Relaxed structures from a DFT study of one Sn atom on free-standing monolayer 1T-HfSe2 with one Se vacancy in the upper face

They can include metastable forms and reference structures, such as a clean host or a free molecule. Learned potentials proposed many of the starting structures, and made any amorphous part.

A slab (Hf16Se31Sn), relaxed in r2SCAN+rVV10:
48
Lattice="15.019 0 0 -7.5095 13.0068 0 0 0 17" pbc="T T F"
Se 5.565 11.887 6.507
Se 0.035 2.16 6.609
Se 11.117 2.24 6.615
Se 7.496 8.51 6.614
Se -5.623 11.961 6.608
Se 3.887 2.247 6.673
Se -1.912 5.411 6.726
Se 1.921 5.411 6.743
Se -3.781 8.648 6.725
Se 3.757 8.615 6.691
Se -0.014 8.665 6.715
Se -1.865 11.969 6.743
Se 1.828 11.957 6.69
Se 7.493 2.206 6.792
Se 5.654 5.389 6.792
Se 9.373 5.413 6.814
Hf 13.031 1.129 7.886
Hf 7.491 10.724 7.884
Hf 2.055 1.189 8.029
Hf 3.707 10.815 8.139
Hf -0.004 4.355 8.227
Hf -3.742 10.829 8.226
Hf 9.346 1.096 8.293
Hf 11.254 4.353 8.343
Hf 5.62 7.549 8.293
Hf -1.875 7.591 8.284
Hf 1.862 7.589 8.28
Hf 9.394 7.573 8.342
Hf -0.008 10.829 8.28
Hf 5.685 1.071 8.376
Hf 7.51 4.337 8.445
Hf 3.769 4.391 8.376
Se 13.204 3.066 9.716
Se 9.254 9.906 9.715
Se 3.624 0.014 9.783
Se 1.822 3.135 9.784
Se -0.01 6.466 9.837
Se -1.917 9.769 9.836
Se 1.913 9.778 9.796
Se 5.697 9.902 9.752
Se 3.912 12.992 9.753
Se 5.614 3.244 9.931
Se 9.425 3.213 9.918
Se -3.757 6.505 9.9
Se 3.739 6.541 9.905
Se 7.494 6.559 9.918
Se 0.022 12.978 9.906
Sn 6.632 12.499 10.493

A slab (Hf16Se31Sn), relaxed in r2SCAN+rVV10:
48
Lattice="15.019 0 0 -7.5095 13.0068 0 0 0 17" pbc="T T F"
Se -5.561 11.959 6.527
Se 5.554 11.959 6.533
Se 7.507 8.439 6.55
Se -0.004 2.159 6.662
Se 3.875 2.236 6.701
Se 11.14 2.235 6.707
Se -3.778 8.642 6.729
Se 3.769 8.645 6.73
Se -0.003 8.671 6.745
Se 1.828 11.982 6.745
Se 7.508 2.195 6.843
Se -1.922 5.41 6.768
Se 1.915 5.413 6.772
Se 5.645 5.375 6.826
Se 9.374 5.376 6.836
Se -1.831 11.982 6.751
Hf 7.506 10.713 7.71
Hf 2.015 1.146 8.029
Hf 13.003 1.141 8.034
Hf -3.71 10.838 8.187
Hf 3.703 10.843 8.192
Hf -0.003 4.342 8.262
Hf 5.639 7.549 8.303
Hf 9.377 7.549 8.308
Hf -1.87 7.585 8.309
Hf 1.871 7.584 8.307
Hf -0.001 10.825 8.318
Hf 5.671 1.079 8.4
Hf 9.346 1.08 8.403
Hf 3.761 4.371 8.4
Hf 11.257 4.367 8.407
Hf 7.507 4.317 8.481
Se 5.772 9.929 9.685
Se 9.244 9.933 9.68
Se 1.818 3.111 9.797
Se 13.199 3.111 9.796
Se -1.933 9.776 9.841
Se 1.927 9.775 9.836
Se -3.923 12.988 9.798
Se 3.917 12.988 9.805
Se -3.77 6.537 9.922
Se -0.003 6.475 9.866
Se 3.762 6.536 9.92
Se 7.507 6.566 9.931
Se 5.6 3.232 9.968
Se 9.414 3.232 9.978
Se -0.006 12.961 9.957
Sn 7.5 12.096 10.473

A slab (Hf16Se31Sn), relaxed in r2SCAN+rVV10:
48
Lattice="15.019 0 0 -7.5095 13.0068 0 0 0 17" pbc="T T F"
Se -0.001 2.22 6.506
Se 3.885 2.237 6.627
Se 11.129 2.236 6.623
Se -5.661 11.877 6.602
Se 5.657 11.877 6.6
Se -1.933 5.42 6.684
Se 1.93 5.42 6.687
Se 7.507 8.494 6.674
Se -3.789 8.613 6.737
Se 3.785 8.612 6.739
Se -0.001 8.664 6.715
Se -1.87 11.94 6.719
Se 1.867 11.939 6.718
Se 7.507 2.156 6.815
Se 5.668 5.39 6.788
Se 9.345 5.391 6.785
Hf 1.962 1.132 7.891
Hf 13.052 1.133 7.887
Hf 7.507 10.613 8.023
Hf -0.002 4.367 8.139
Hf -3.737 10.81 8.22
Hf 3.734 10.81 8.22
Hf 5.648 1.061 8.346
Hf 9.367 1.061 8.344
Hf 3.782 4.339 8.298
Hf 11.232 4.34 8.292
Hf -1.873 7.576 8.273
Hf 1.869 7.576 8.275
Hf -0.002 10.811 8.278
Hf 7.507 4.312 8.443
Hf 5.593 7.525 8.372
Hf 9.423 7.525 8.37
Se 3.558 0.011 9.715
Se 11.458 0.012 9.713
Se -1.785 3.103 9.755
Se 1.779 3.103 9.758
Se -0.003 6.443 9.792
Se -1.908 9.759 9.833
Se 1.905 9.76 9.834
Se 5.707 9.841 9.779
Se 9.309 9.84 9.778
Se 5.575 3.214 9.924
Se 9.441 3.215 9.921
Se -3.719 6.481 9.894
Se 3.715 6.482 9.897
Se 7.508 6.502 9.927
Se -0.001 12.985 9.895
Sn -0.007 0.987 10.494

A slab (Hf16Se31Sn), relaxed in r2SCAN+rVV10:
48
Lattice="15.019 0 0 -7.5095 13.0068 0 0 0 17" pbc="T T F"
Sn 7.507 11.032 6.038
Se 3.923 2.272 7.641
Se 11.092 2.271 7.64
Se 7.507 8.355 7.608
Se -1.913 5.416 7.735
Se 1.909 5.416 7.735
Se -3.777 8.642 7.721
Se 3.773 8.641 7.721
Se -0.002 8.663 7.721
Se -1.871 11.937 7.745
Se 1.867 11.937 7.745
Se -5.627 12.002 7.735
Se 5.623 12.002 7.736
Se -0.001 2.105 7.779
Se 7.507 2.179 7.814
Se 5.657 5.388 7.787
Se 9.358 5.389 7.786
Hf 7.508 10.476 9.037
Hf 2.139 1.325 9.076
Hf 12.876 1.325 9.076
Hf -0.002 4.399 9.262
Hf -1.88 7.587 9.276
Hf 1.875 7.587 9.276
Hf -3.702 10.771 9.286
Hf -0.003 10.816 9.268
Hf 3.698 10.77 9.285
Hf 5.693 1.065 9.368
Hf 9.321 1.065 9.367
Hf 3.807 4.426 9.383
Hf 7.507 4.354 9.439
Hf 11.207 4.427 9.382
Hf 5.599 7.527 9.372
Hf 9.417 7.528 9.372
Se 3.619 0.008 10.768
Se 11.396 0.009 10.767
Se 1.859 3.201 10.821
Se 13.156 3.201 10.82
Se -0.002 6.5 10.845
Se 5.71 9.813 10.791
Se 9.305 9.813 10.791
Se 5.615 3.228 10.938
Se 9.4 3.228 10.937
Se -3.724 6.525 10.938
Se 3.72 6.525 10.939
Se -1.887 9.747 10.867
Se 1.884 9.747 10.867
Se -0.002 12.97 10.931
Se 7.508 6.519 10.962

A slab (Hf16Se31Sn), relaxed in r2SCAN+rVV10:
48
Lattice="15.019 0 0 -7.5095 13.0068 0 0 0 17" pbc="T T F"
Sn -0.002 4.385 6.119
Se 3.906 2.268 7.549
Se 11.109 2.268 7.548
Se 7.507 8.469 7.59
Se -0.002 2.078 7.702
Se 7.507 2.191 7.7
Se 5.646 5.403 7.723
Se 9.369 5.403 7.723
Se -1.945 5.457 7.682
Se 1.941 5.456 7.682
Se -3.756 8.66 7.71
Se -0.002 8.672 7.683
Se 3.752 8.66 7.71
Se -1.875 11.934 7.684
Se 1.871 11.934 7.684
Se -5.706 11.975 7.77
Se 5.702 11.975 7.769
Hf 2.205 1.235 9.038
Hf 12.81 1.235 9.038
Hf 7.507 10.493 9.015
Hf -3.735 10.839 9.237
Hf 3.731 10.839 9.236
Hf -0.002 10.85 9.239
Hf 5.712 1.081 9.285
Hf 9.303 1.081 9.284
Hf -0.002 4.348 9.327
Hf 3.826 4.347 9.328
Hf 7.508 4.335 9.347
Hf 11.189 4.347 9.327
Hf 5.554 7.502 9.316
Hf 9.461 7.502 9.316
Hf -1.853 7.669 9.292
Hf 1.849 7.669 9.292
Se 3.715 0.035 10.776
Se 11.3 0.035 10.775
Se 1.861 3.15 10.785
Se 13.154 3.15 10.785
Se -0.002 6.487 10.838
Se -1.888 9.794 10.846
Se 1.884 9.794 10.845
Se 5.699 9.793 10.757
Se 9.316 9.793 10.757
Se 5.633 3.229 10.881
Se 9.382 3.229 10.881
Se -3.715 6.487 10.878
Se 3.711 6.487 10.879
Se 7.507 6.515 10.86
Se -0.002 12.996 10.874

A slab (Hf16Se31Sn), relaxed in r2SCAN+rVV10:
48
Lattice="15.019 0 0 -7.5095 13.0068 0 0 0 17" pbc="T T F"
Sn 15.015 0.003 6.08
Se 3.905 2.257 7.591
Se 11.109 2.257 7.591
Se 7.507 8.496 7.591
Se 7.507 2.192 7.734
Se -1.884 5.416 7.707
Se 1.88 5.416 7.707
Se 5.65 5.41 7.734
Se 9.366 5.409 7.734
Se -3.763 8.671 7.708
Se -0.002 8.672 7.682
Se 3.759 8.671 7.707
Se -1.882 11.93 7.707
Se 1.877 11.931 7.707
Se -0.002 2.077 7.818
Se -5.713 11.97 7.815
Se 5.709 11.97 7.817
Hf 2.228 1.288 9.124
Hf 12.787 1.288 9.125
Hf 7.508 10.434 9.124
Hf -1.879 7.588 9.233
Hf 1.875 7.588 9.233
Hf -0.002 10.84 9.233
Hf 5.73 1.082 9.329
Hf 9.285 1.083 9.329
Hf 3.801 4.424 9.329
Hf 11.215 4.424 9.329
Hf -0.002 4.509 9.313
Hf 5.578 7.504 9.329
Hf 9.437 7.503 9.329
Hf -3.608 10.754 9.314
Hf 3.604 10.755 9.313
Hf 7.508 4.337 9.372
Se -1.846 3.206 10.789
Se 1.842 3.206 10.789
Se -5.659 9.809 10.789
Se 5.654 9.809 10.788
Se -3.814 13.003 10.789
Se 3.81 13.003 10.789
Se 5.62 3.247 10.886
Se 9.395 3.247 10.886
Se -3.728 6.521 10.92
Se -0.002 6.544 10.872
Se 3.724 6.522 10.92
Se 7.507 6.517 10.886
Se -1.846 9.736 10.872
Se 1.841 9.737 10.872
Se -0.002 12.974 10.92
